Relaxed crystal structures

YCu4O8Cl (I4/mmm), relaxed in r2SCAN:
{"group": "I4/mmm", "cell": {"a": 6.142, "c": 9.914}, "sites": [["Y", "2a", 0, 0, 0], ["Cl", "2b", 0, 0, 0.5], ["Cu", "8f", 0.25, 0.25, 0.25], ["O", "16n", 0, 0.2848, 0.156]]}

Cu4ThO8 (I4/mmm), relaxed in r2SCAN:
{"group": "I4/mmm", "cell": {"a": 6.325, "c": 9.958}, "sites": [["Th", "2a", 0, 0, 0], ["Cu", "8f", 0.25, 0.25, 0.25], ["O", "16n", 0, 0.2821, 0.1596]]}

YCuO3 (R3m), relaxed in r2SCAN:
{"group": "R3m", "cell": {"a": 3.583, "c": 16.532}, "sites": [["Cu", "3a", 0, 0, 0], ["Y", "3a", 0, 0, 0.4931], ["O", "3a", 0, 0, 0.1087], ["O", "3a", 0, 0, 0.8905], ["O", "3a", 0, 0, 0.3419]]}

YCu5O8Cl (Immm), relaxed in r2SCAN:
{"group": "Immm", "cell": {"a": 6.566, "b": 6.095, "c": 9.48}, "sites": [["Y", "2a", 0, 0, 0], ["Cl", "2c", 0.5, 0.5, 0], ["Cu", "2b", 0, 0.5, 0.5], ["Cu", "8k", 0.25, 0.25, 0.25], ["O", "8m", 0.2943, 0, 0.1407], ["O", "8l", 0, 0.2655, 0.1679]]}

LiYCu2O4 (I41/a), relaxed in r2SCAN:
{"group": "I4_1/a", "origin": 2, "cell": {"a": 5.715, "c": 10.509}, "sites": [["Li", "4a", 0, 0.25, 0.125], ["Y", "4b", 0, 0.25, 0.625], ["Cu", "8c", 0, 0, 0], ["O", "16f", 0.1514, 0.036, 0.8251]]}
